Relaxed structures from a DFT study of these cases:
- N on O's site with added H near the interface of amorphous HfO2 on amorphous In3GaZn2O8
- N on O's site near the interface of amorphous HfO2 on amorphous In3GaZn2O8

They can include metastable forms and reference structures, such as a clean host or a free molecule. Learned potentials proposed many of the starting structures, and made any amorphous part.

A periodic cell (Ga10HHf40In30NO159Zn20), relaxed in r2SCAN:
261
Lattice="11 0 0 0 11 0 0 0 26.6804" pbc="T T T"
O 7.911 0.957 0.002
O 4.354 5.724 0.318
In 1.718 9.251 0.258
O 5.053 0.02 0.522
Ga 0.854 4.074 0.74
O 3.465 8.251 0.721
In 9.646 1.832 0.949
O 10.522 5.389 0.91
Zn 5.04 1.901 1.046
O 0.395 7.791 1.13
O 6.996 5.297 1.427
Zn 6.905 7.392 1.425
O 7.43 9.629 1.463
O 8.854 7.326 1.585
In 9.621 9.376 1.791
O 0.584 2.611 1.92
In 4.847 9.497 1.938
O 0.715 10.209 1.922
In 1.885 0.949 2.007
O 1.948 5.043 1.982
Zn 7.218 0.452 2.115
In 3.662 6.492 2.093
In 8.882 5.253 2.325
O 3.561 2.181 2.373
Ga 0.735 6.448 2.396
O 9.234 0.397 2.473
O 6.389 2.265 2.514
Zn 5.929 4.118 2.467
O 9.131 3.186 2.752
O 5.379 7.609 2.765
O 3.146 10.413 2.967
Zn 3.027 3.792 3.308
O 2.124 7.324 3.288
O 4.596 5.02 3.473
O 5.815 10.709 3.486
O 10.516 5.895 3.659
In 1.558 9.229 3.717
Zn 4.32 0.911 3.768
O 10.271 9.074 3.887
Zn 7.741 2.406 3.952
In 10.985 3.407 3.98
O 7.886 5.622 4.219
O 0.714 1.291 4.263
In 9.987 0.128 4.491
In 5.758 6.569 4.659
In 9.252 7.35 4.671
O 1.853 3.927 4.8
O 7.282 8.077 4.881
O 8.052 0.687 4.963
In 6.755 9.977 5.182
O 3.571 1.442 5.389
O 9.783 3.674 5.632
O 7.058 3.073 5.659
O 3.841 6.892 5.737
Ga 8.078 4.637 5.829
O 1.83 9.185 5.789
In 1.541 1.248 6.23
In 2.612 5.214 6.248
O 6.305 5.489 6.347
O 4.732 9.693 6.425
O 10.617 0.064 6.517
O 9.864 7.984 6.542
Ga 3.262 8.379 6.62
Ga 4.191 0.638 6.919
Zn 5.518 3.604 6.874
In 7.639 1.4 6.976
Zn 0.272 9.223 6.983
H 5.336 9.563 7.182
O 7.237 10.322 7.191
O 5.608 1.624 7.449
O 8.794 5.363 7.409
O 0.99 5.599 7.431
O 3.821 4.189 7.527
In 10.536 4.04 7.67
N 2.662 0.434 7.878
O 0.793 2.375 7.906
Ga 9.122 7.099 7.932
O 9.053 2.329 8.097
Zn 6.441 6.042 8.161
O 2.947 8.064 8.421
In 10.403 0.648 8.57
O 7.528 7.595 8.745
O 6.369 4.078 8.798
O 0.505 9.737 8.873
Zn 1.388 6.686 9
In 7.1 9.71 9.184
Zn 2.209 1.946 9.27
O 10.379 7.026 9.274
In 2.642 9.968 9.426
Zn 5.438 1.28 9.464
In 4.355 4.44 9.584
O 4.99 10.343 9.588
O 7.308 1.126 9.729
O 9.101 10.046 9.737
In 8.021 3.338 9.777
O 10.018 4.267 9.796
O 5.32 6.407 9.763
O 4.044 2.44 9.927
O 2.671 5.635 10.186
Ga 10.526 8.788 10.276
O 10.466 1.226 10.529
In 3.725 7.353 10.692
O 1.289 7.896 10.749
O 2.325 0.492 10.799
Ga 9.775 5.922 10.793
In 6.97 7.058 11.065
O 1.671 3.012 11.151
O 7.981 5.266 11.183
O 6.623 9.084 11.21
In 8.596 0.574 11.287
O 9.146 7.672 11.329
In 10.64 3.06 11.605
O 3.491 9.158 11.575
Ga 5.114 10.12 11.59
O 8.514 2.7 11.777
Zn 0.778 0.382 11.88
In 3.54 1.945 11.953
O 4.05 4.091 12.089
In 2.042 4.841 12.08
O 10.816 9.687 12.07
O 5.42 0.889 12.23
O 10.864 5.256 12.171
O 5.234 6.816 12.472
In 1.355 8.338 12.8
Zn 8.092 4.234 12.921
In 9.115 8.787 13.111
O 8.072 10.689 13.051
O 10.797 1.502 13.159
Ga 4.978 5.15 13.228
O 2.265 6.485 13.43
O 2.602 1.006 13.597
O 5.177 9.856 13.669
O 6.408 4.161 13.767
O 1.208 3.899 13.935
O 10.672 7.558 13.925
O 7.663 7.644 13.996
Zn 5.806 8.029 13.954
Hf 6.347 0.42 14.209
O 9.257 4.634 14.405
Hf 0.066 5.642 14.383
Zn 3.367 10.376 14.361
Zn 9.764 0.716 14.694
Hf 1.167 2.041 14.695
O 2.243 8.776 14.705
O 4.325 5.315 14.981
O 5.211 1.952 15.067
O 8.058 0.436 15.402
Hf 3.108 6.963 15.379
O 0.462 10.937 15.383
Zn 8.302 6.723 15.521
O 10.413 2.419 15.688
Hf 5.83 3.917 15.736
O 4.875 7.978 15.668
O 1.514 5.838 15.945
O 2.457 2.41 16.226
O 5.819 10.771 16.163
O 10.021 5.987 16.262
O 3.094 10.755 16.309
O 7.497 2.824 16.358
Hf 9.265 3.901 16.409
O 6.968 5.463 16.362
Hf 1.353 9.747 16.664
Hf 4.334 1.244 16.826
O 7.641 7.96 17.017
Hf 5.802 8.942 17.181
Hf 7.785 0.942 17.32
O 4.686 3.422 17.325
O 2.5 7.837 17.319
O 10.797 8.31 17.382
O 0.108 4.11 17.616
Hf 0.626 6.438 17.694
O 9.477 10.697 17.656
Hf 1.99 3.331 17.913
O 8.615 4.653 18.213
O 5.934 1.287 18.303
O 9.214 2.073 18.288
Hf 7.073 6.029 18.329
Hf 9.027 8.823 18.32
O 5.3 7.391 18.413
O 4.486 9.898 18.529
O 7.217 10.039 18.51
O 1.281 10.675 18.479
O 3.355 1.91 18.67
O 2.176 5.176 18.752
O 0.88 2.134 19.131
Hf 10.47 0.562 19.239
O 5.976 4.832 19.346
Hf 3.582 8.145 19.334
Hf 5.234 3.014 19.422
Hf 10.026 3.674 19.439
O 10.662 5.869 19.523
O 8.338 7.198 19.477
O 1.458 7.711 19.74
O 9.998 9.489 19.998
Hf 5.9 10.704 20.028
Hf 2.497 0.668 20.065
O 6.813 2.438 20.502
O 4.511 1.036 20.716
O 9.814 1.938 20.731
O 8.701 4.507 20.742
Hf 1.514 5.775 20.653
O 3.612 6.598 20.658
O 2.717 9.696 20.72
O 5.101 9.049 20.92
O 0.639 0.18 21.008
O 0.476 3.989 21.048
O 4.278 3.691 21.125
Hf 9.283 6.354 21.133
Hf 0.696 9.074 21.185
O 7.339 10.674 21.381
O 2.3 1.92 21.704
O 0.087 6.98 21.897
Hf 7.482 3.47 21.991
Hf 0.323 2.14 22.075
O 8.02 7.621 22.09
Hf 4.396 5.491 22.191
O 6.409 5.197 22.38
O 2.26 5.634 22.542
Hf 4.145 2.142 22.631
Hf 3.905 9.129 22.569
Hf 8.197 9.536 22.662
O 1.956 8.562 22.816
O 10.21 9.408 22.797
O 4.196 0.025 23.109
O 8.856 5.37 23.094
O 6.183 2.353 23.263
O 8.877 2.609 23.297
O 4.794 7.362 23.275
O 4.032 4.05 23.606
O 0.607 0.663 23.729
O 0.433 3.239 23.815
Hf 7.259 6.582 23.793
Hf 1.347 6.867 23.821
O 7.265 8.643 24.265
O 8.602 10.92 24.275
O 3.212 1.83 24.547
Hf 9.728 4.193 24.538
Hf 7.505 1.715 24.698
Hf 10.504 10.244 24.687
O 6.13 0.179 24.935
O 10.929 5.902 24.903
O 3.738 9.194 24.857
O 5.758 5.784 24.989
O 2.798 6.296 25.057
O 0.583 8.498 25.239
Hf 4.122 0.113 25.251
Hf 1.18 1.884 25.269
O 8.068 3.501 25.528
O 8.393 6.272 25.503
Hf 3.872 4.304 25.574
Hf 4.482 7.372 25.572
Hf 7.286 9.865 26.06
O 10.84 0.559 26.206
O 10.619 3.121 26.2
O 9.293 9.138 26.214
O 5.323 3.127 26.296
O 2.188 3.498 26.281
Zn 6.771 4.698 26.298
Hf 10.031 7.103 26.349
O 2.383 0.305 26.508
O 6.027 8.287 26.562

A periodic cell (Ga10HHf40In30NO159Zn20), relaxed in r2SCAN:
261
Lattice="11 0 0 0 11 0 0 0 26.6804" pbc="T T T"
O 7.911 0.95 0.001
O 4.331 5.713 0.325
In 1.724 9.255 0.271
O 5.053 10.988 0.529
Ga 0.854 4.063 0.748
O 3.465 8.243 0.736
In 9.636 1.815 0.949
O 10.533 5.385 0.914
Zn 5.053 1.868 1.04
O 0.397 7.785 1.131
O 6.976 5.29 1.436
Zn 6.916 7.41 1.442
O 7.471 9.61 1.461
O 8.866 7.314 1.606
In 9.651 9.371 1.814
O 0.562 2.608 1.921
O 0.74 10.189 1.948
O 1.934 5.002 2.047
In 4.83 9.489 1.976
In 1.869 0.946 2.066
In 3.659 6.47 2.108
Zn 7.247 0.395 2.206
In 8.868 5.246 2.313
O 3.548 2.182 2.365
Ga 0.731 6.443 2.396
O 9.265 0.392 2.494
O 6.353 2.232 2.546
Zn 5.916 4.094 2.468
O 9.099 3.18 2.742
O 5.376 7.587 2.765
O 3.153 10.424 3.019
O 2.122 7.31 3.294
Zn 3.023 3.763 3.361
O 4.581 4.994 3.488
O 5.851 10.669 3.493
Zn 4.403 0.936 3.729
O 10.529 5.85 3.663
In 1.59 9.218 3.782
In 10.947 3.437 3.942
O 10.306 9.068 3.912
Zn 7.735 2.37 3.957
O 7.897 5.601 4.22
O 0.731 1.328 4.252
In 10.01 0.133 4.546
In 5.781 6.558 4.655
In 9.254 7.345 4.657
O 1.852 3.793 4.93
O 7.297 8.062 4.857
O 8.046 0.661 4.953
In 6.685 9.922 5.296
O 3.71 1.553 5.361
O 9.801 3.681 5.641
O 7.064 3.052 5.664
O 3.884 6.87 5.742
Ga 8.069 4.622 5.833
O 1.85 9.057 5.85
In 1.71 1.72 6.113
O 4.75 9.699 6.226
In 2.622 5.272 6.262
O 6.292 5.444 6.334
O 10.71 0.085 6.521
O 9.853 7.96 6.536
Ga 3.436 8.418 6.615
Ga 4.286 0.441 6.752
Zn 5.473 3.529 6.828
In 7.656 1.403 6.973
Zn 0.249 9.203 6.964
H 2.182 10.559 7.072
O 7.451 10.331 7.202
O 5.586 1.537 7.411
O 8.768 5.355 7.422
O 0.986 5.618 7.431
O 3.788 4.14 7.496
N 2.641 0.29 7.626
In 10.524 4.065 7.683
O 0.873 2.436 7.922
Ga 9.091 7.104 7.926
O 9.088 2.339 8.087
Zn 6.436 6.006 8.139
O 3.015 8.105 8.434
In 10.404 0.622 8.531
O 7.497 7.582 8.737
O 6.344 4.027 8.775
O 0.537 9.736 8.871
Zn 1.371 6.717 8.992
In 7.04 9.711 9.113
O 10.354 7.037 9.264
Zn 5.41 1.318 9.406
Zn 2.035 2.124 9.433
In 2.678 10.013 9.43
In 4.344 4.43 9.551
O 4.928 10.403 9.6
O 7.281 1.16 9.705
O 5.319 6.373 9.743
O 9.086 10.043 9.722
In 8.018 3.338 9.763
O 10.021 4.274 9.804
O 3.963 2.431 9.876
O 2.665 5.634 10.157
Ga 10.516 8.797 10.262
O 10.462 1.254 10.491
In 3.724 7.382 10.598
O 2.277 0.558 10.727
O 1.264 7.864 10.742
Ga 9.768 5.935 10.789
In 6.965 7.068 11.034
O 6.581 9.092 11.137
In 8.578 0.568 11.241
O 1.634 3.04 11.197
O 7.973 5.27 11.165
O 9.13 7.681 11.328
O 3.46 9.171 11.545
In 10.598 3.075 11.644
Ga 5.098 10.135 11.578
O 8.489 2.696 11.773
Zn 0.755 0.393 11.859
In 3.556 1.959 11.949
O 4.039 4.095 12.066
In 2.036 4.882 12.068
O 10.825 9.691 12.054
O 5.409 0.903 12.224
O 10.853 5.269 12.171
O 5.234 6.827 12.447
In 1.362 8.341 12.785
Zn 8.077 4.247 12.91
O 8.051 10.687 13.014
In 9.117 8.799 13.107
O 10.785 1.502 13.152
Ga 4.971 5.163 13.205
O 2.253 6.49 13.435
O 2.582 0.997 13.556
O 5.168 9.859 13.643
O 6.393 4.164 13.748
O 1.2 3.905 13.925
O 10.673 7.569 13.918
Zn 5.798 8.029 13.938
O 7.66 7.666 13.999
Hf 6.348 0.418 14.197
O 9.252 4.636 14.392
Hf 0.061 5.652 14.381
Zn 3.36 10.382 14.352
Zn 9.769 0.718 14.697
Hf 1.166 2.049 14.685
O 2.244 8.78 14.695
O 4.322 5.322 14.963
O 5.207 1.95 15.052
O 8.061 0.424 15.386
Hf 3.106 6.969 15.377
O 0.467 10.942 15.376
Zn 8.296 6.729 15.514
O 10.415 2.423 15.678
Hf 5.826 3.919 15.721
O 4.876 7.983 15.657
O 1.511 5.841 15.943
O 2.457 2.412 16.213
O 5.822 10.77 16.15
O 7.496 2.818 16.338
O 10.015 5.989 16.254
O 3.094 10.759 16.298
Hf 9.26 3.904 16.401
O 6.969 5.458 16.352
Hf 1.353 9.748 16.66
Hf 4.338 1.245 16.82
O 7.638 7.956 17.017
Hf 5.8 8.941 17.176
Hf 7.785 0.939 17.308
O 4.689 3.419 17.312
O 2.499 7.841 17.311
O 10.796 8.309 17.378
O 0.104 4.11 17.609
O 9.477 10.695 17.649
Hf 0.625 6.439 17.693
Hf 1.986 3.33 17.905
O 8.612 4.65 18.206
O 5.937 1.287 18.295
O 9.21 2.071 18.28
Hf 7.073 6.028 18.323
Hf 9.026 8.821 18.318
O 5.298 7.39 18.405
O 4.487 9.898 18.521
O 7.217 10.039 18.503
O 1.281 10.676 18.472
O 3.354 1.91 18.663
O 2.174 5.171 18.746
O 0.877 2.135 19.123
Hf 10.469 0.561 19.235
O 5.973 4.832 19.337
Hf 3.584 8.145 19.337
Hf 5.235 3.013 19.419
Hf 10.024 3.672 19.435
O 10.66 5.866 19.519
O 8.336 7.195 19.476
O 1.459 7.708 19.735
O 9.999 9.489 19.992
Hf 5.899 10.7 20.025
Hf 2.497 0.669 20.064
O 6.812 2.438 20.501
O 4.509 1.031 20.713
O 9.815 1.937 20.725
O 8.698 4.504 20.738
Hf 1.512 5.771 20.651
O 3.612 6.594 20.656
O 2.714 9.696 20.716
O 5.094 9.044 20.912
O 0.638 0.179 21.004
O 0.474 3.986 21.046
O 4.28 3.687 21.125
Hf 9.281 6.351 21.136
Hf 0.696 9.071 21.183
O 7.333 10.662 21.381
O 2.299 1.917 21.704
O 0.087 6.977 21.891
Hf 7.482 3.467 21.995
Hf 0.321 2.137 22.079
O 8.018 7.615 22.093
Hf 4.394 5.487 22.193
O 6.408 5.191 22.385
O 2.259 5.631 22.539
Hf 4.146 2.137 22.635
Hf 3.908 9.122 22.573
Hf 8.197 9.53 22.667
O 1.958 8.557 22.812
O 10.212 9.403 22.796
O 4.193 0.019 23.112
O 8.854 5.365 23.096
O 6.184 2.346 23.261
O 8.882 2.603 23.294
O 4.802 7.356 23.273
O 4.032 4.045 23.606
O 0.608 0.66 23.735
O 0.437 3.234 23.817
Hf 7.255 6.578 23.8
Hf 1.35 6.864 23.824
O 7.268 8.639 24.269
O 8.605 10.915 24.276
Hf 9.732 4.185 24.539
O 3.217 1.829 24.555
Hf 7.507 1.706 24.7
Hf 10.507 10.235 24.691
O 6.129 0.177 24.942
O 10.927 5.901 24.901
O 3.74 9.183 24.859
O 5.754 5.779 25
O 2.801 6.292 25.051
O 0.593 8.493 25.242
Hf 4.122 0.103 25.258
Hf 1.183 1.873 25.279
O 8.065 3.497 25.524
O 8.392 6.267 25.512
Hf 3.873 4.292 25.576
Hf 4.481 7.367 25.589
Hf 7.29 9.863 26.074
O 10.843 0.544 26.214
O 10.615 3.109 26.201
O 9.299 9.126 26.212
O 5.323 3.12 26.309
O 2.182 3.502 26.283
Zn 6.773 4.692 26.304
Hf 10.033 7.102 26.347
O 2.385 0.302 26.512
O 6.034 8.278 26.566

A periodic cell (Ga10HHf40In30NO159Zn20), relaxed in r2SCAN:
261
Lattice="11 0 0 0 11 0 0 0 26.6804" pbc="T T T"
O 4.355 5.718 0.326
In 1.727 9.236 0.259
O 5.062 10.991 0.517
Ga 0.846 4.064 0.743
O 3.47 8.243 0.742
In 9.631 1.823 0.948
O 10.513 5.377 0.919
Zn 5.074 1.866 1.058
O 0.416 7.768 1.134
O 6.995 5.292 1.438
Zn 6.909 7.389 1.426
O 7.434 9.628 1.475
O 8.859 7.328 1.592
In 9.629 9.379 1.792
O 0.592 2.593 1.922
O 0.72 10.187 1.922
In 1.891 0.928 1.989
O 1.947 5.039 1.972
In 4.853 9.495 1.967
In 3.658 6.486 2.102
Zn 7.223 0.405 2.237
In 8.88 5.253 2.338
O 3.573 2.146 2.379
Ga 0.731 6.432 2.407
O 9.242 0.397 2.479
O 6.417 2.268 2.495
Zn 5.92 4.114 2.477
O 9.14 3.188 2.758
O 5.383 7.595 2.766
O 3.132 10.397 2.98
Zn 3.034 3.76 3.282
O 2.119 7.281 3.345
O 4.585 5.015 3.488
O 5.803 10.699 3.516
O 10.497 5.918 3.669
In 1.558 9.209 3.74
Zn 4.284 0.872 3.824
Zn 7.745 2.397 3.942
O 10.277 9.078 3.893
In 10.983 3.368 3.976
O 7.866 5.631 4.233
O 0.682 1.283 4.293
In 9.948 0.11 4.52
In 5.773 6.574 4.662
In 9.228 7.378 4.664
O 1.842 3.989 4.752
O 8.006 0.668 4.939
O 7.268 8.086 4.921
In 6.625 9.95 5.327
O 3.548 1.497 5.422
O 7.079 3.082 5.642
O 9.797 3.705 5.632
Ga 8.089 4.64 5.824
O 3.882 6.959 5.756
O 1.833 9.157 5.812
In 2.5 5.444 6.044
In 1.536 1.19 6.247
O 4.724 9.785 6.298
O 6.24 5.445 6.361
O 10.618 0.046 6.539
O 9.881 7.955 6.539
Ga 3.398 8.523 6.622
Ga 4.218 0.513 6.87
In 7.647 1.421 6.948
Zn 5.54 3.582 6.876
Zn 0.286 9.194 6.991
O 7.437 10.361 7.221
O 5.59 1.624 7.404
O 3.714 4.211 7.416
O 8.76 5.354 7.425
O 0.999 5.616 7.405
H 3.139 3.437 7.521
In 10.54 4.04 7.661
N 2.689 0.452 7.89
O 0.844 2.419 7.882
Ga 9.114 7.097 7.926
O 9.066 2.341 8.083
Zn 6.436 6.059 8.148
O 2.982 8.09 8.417
In 10.324 0.6 8.572
O 7.522 7.59 8.74
O 6.32 4.08 8.797
O 0.488 9.729 8.886
Zn 1.389 6.698 8.975
In 7.032 9.693 9.124
Zn 2.138 1.914 9.317
O 10.373 7.023 9.27
Zn 5.41 1.29 9.406
In 2.637 9.988 9.413
O 4.97 10.377 9.625
O 7.28 1.219 9.735
O 9.056 10.05 9.748
In 8.019 3.346 9.765
O 10.021 4.268 9.789
In 4.439 4.451 9.777
O 5.328 6.42 9.767
O 4.006 2.458 9.879
O 2.69 5.622 10.155
Ga 10.505 8.785 10.274
O 10.45 1.226 10.518
In 3.698 7.402 10.599
O 1.303 7.868 10.731
O 2.309 0.491 10.813
Ga 9.772 5.918 10.785
In 6.977 7.079 11.082
O 1.674 3.015 11.165
O 7.968 5.266 11.162
O 6.616 9.101 11.181
In 8.547 0.582 11.27
O 9.148 7.668 11.335
In 10.635 3.057 11.61
O 3.483 9.156 11.593
Ga 5.109 10.128 11.599
O 8.518 2.711 11.782
Zn 0.748 0.375 11.876
In 3.538 1.935 11.943
O 4.083 4.111 12.052
In 2.038 4.86 12.065
O 10.831 9.667 12.055
O 5.415 0.903 12.24
O 10.863 5.255 12.163
O 5.252 6.826 12.472
In 1.385 8.335 12.783
Zn 8.091 4.24 12.921
O 8.073 10.691 13.047
In 9.133 8.795 13.117
O 10.804 1.502 13.161
Ga 4.987 5.173 13.234
O 2.267 6.478 13.429
O 2.617 1.016 13.603
O 5.184 9.861 13.667
O 6.406 4.162 13.764
O 1.22 3.904 13.924
O 10.691 7.562 13.916
O 7.674 7.653 13.994
Zn 5.813 8.034 13.957
Hf 6.353 0.425 14.215
O 9.26 4.642 14.4
Hf 0.073 5.647 14.382
Zn 3.372 10.38 14.363
Zn 9.773 0.723 14.702
Hf 1.177 2.049 14.693
O 2.253 8.776 14.698
O 4.322 5.314 14.977
O 5.216 1.954 15.072
O 8.065 0.439 15.403
Hf 3.111 6.969 15.383
O 0.469 10.94 15.382
Zn 8.304 6.726 15.521
O 10.422 2.429 15.683
Hf 5.833 3.917 15.739
O 4.882 7.977 15.669
O 1.518 5.84 15.946
O 2.461 2.413 16.229
O 5.824 10.771 16.163
O 10.026 5.991 16.258
O 3.099 10.755 16.311
O 7.503 2.826 16.354
Hf 9.27 3.907 16.407
O 6.97 5.466 16.36
Hf 1.357 9.749 16.668
Hf 4.337 1.246 16.831
O 7.644 7.962 17.018
Hf 5.805 8.943 17.185
Hf 7.789 0.945 17.323
O 4.69 3.424 17.327
O 2.502 7.84 17.316
O 10.801 8.312 17.384
O 0.112 4.113 17.616
Hf 0.632 6.441 17.697
O 9.48 10.699 17.658
Hf 1.992 3.333 17.917
O 8.619 4.656 18.21
O 5.937 1.288 18.304
O 9.218 2.076 18.286
Hf 7.077 6.03 18.331
Hf 9.031 8.824 18.323
O 5.303 7.392 18.415
O 4.489 9.899 18.53
O 7.22 10.04 18.512
O 1.284 10.678 18.479
O 3.358 1.911 18.673
O 2.18 5.177 18.754
O 0.882 2.136 19.132
Hf 10.473 0.564 19.242
O 5.98 4.832 19.346
Hf 3.59 8.146 19.346
Hf 5.238 3.015 19.427
Hf 10.029 3.676 19.44
O 10.666 5.87 19.523
O 8.34 7.199 19.479
O 1.465 7.711 19.741
O 10.002 9.489 19.999
Hf 5.901 10.703 20.032
Hf 2.499 0.67 20.071
O 6.818 2.438 20.502
O 4.513 1.034 20.72
O 9.816 1.939 20.73
O 8.7 4.508 20.74
Hf 1.517 5.775 20.658
O 3.616 6.597 20.667
O 2.717 9.698 20.725
O 5.097 9.045 20.918
O 0.64 0.18 21.01
O 0.477 3.99 21.05
O 4.284 3.69 21.132
Hf 9.285 6.354 21.138
Hf 0.699 9.073 21.19
O 7.337 10.667 21.386
O 2.3 1.921 21.708
O 0.091 6.978 21.898
Hf 7.484 3.47 21.994
Hf 0.321 2.14 22.081
O 8.02 7.617 22.093
Hf 4.399 5.488 22.203
O 6.412 5.194 22.388
O 2.261 5.629 22.547
Hf 4.147 2.139 22.639
Hf 3.907 9.122 22.576
Hf 8.2 9.531 22.667
O 1.959 8.557 22.82
O 10.214 9.401 22.799
O 4.195 0.018 23.113
O 8.861 5.37 23.095
O 6.184 2.349 23.259
O 8.883 2.609 23.294
O 4.802 7.359 23.282
O 4.034 4.045 23.616
O 0.606 0.66 23.73
O 0.433 3.237 23.82
Hf 7.263 6.581 23.803
Hf 1.351 6.862 23.83
O 7.274 8.642 24.273
O 8.61 10.917 24.269
Hf 9.725 4.195 24.545
O 3.212 1.823 24.552
Hf 7.512 1.706 24.694
Hf 10.505 10.239 24.692
O 6.131 0.177 24.929
O 10.935 5.896 24.913
O 3.737 9.185 24.867
O 5.763 5.78 24.998
O 2.803 6.293 25.062
O 0.584 8.492 25.244
Hf 4.125 0.105 25.255
Hf 1.178 1.88 25.27
O 8.06 3.498 25.522
O 8.403 6.262 25.506
Hf 3.87 4.295 25.586
Hf 4.489 7.366 25.585
Hf 7.284 9.875 26.077
O 10.845 0.553 26.21
O 10.612 3.112 26.205
O 9.295 9.136 26.222
O 5.315 3.119 26.314
O 2.182 3.492 26.283
Zn 6.765 4.683 26.311
Hf 10.034 7.098 26.359
O 2.387 0.295 26.512
O 6.036 8.279 26.564
O 7.919 0.949 26.663
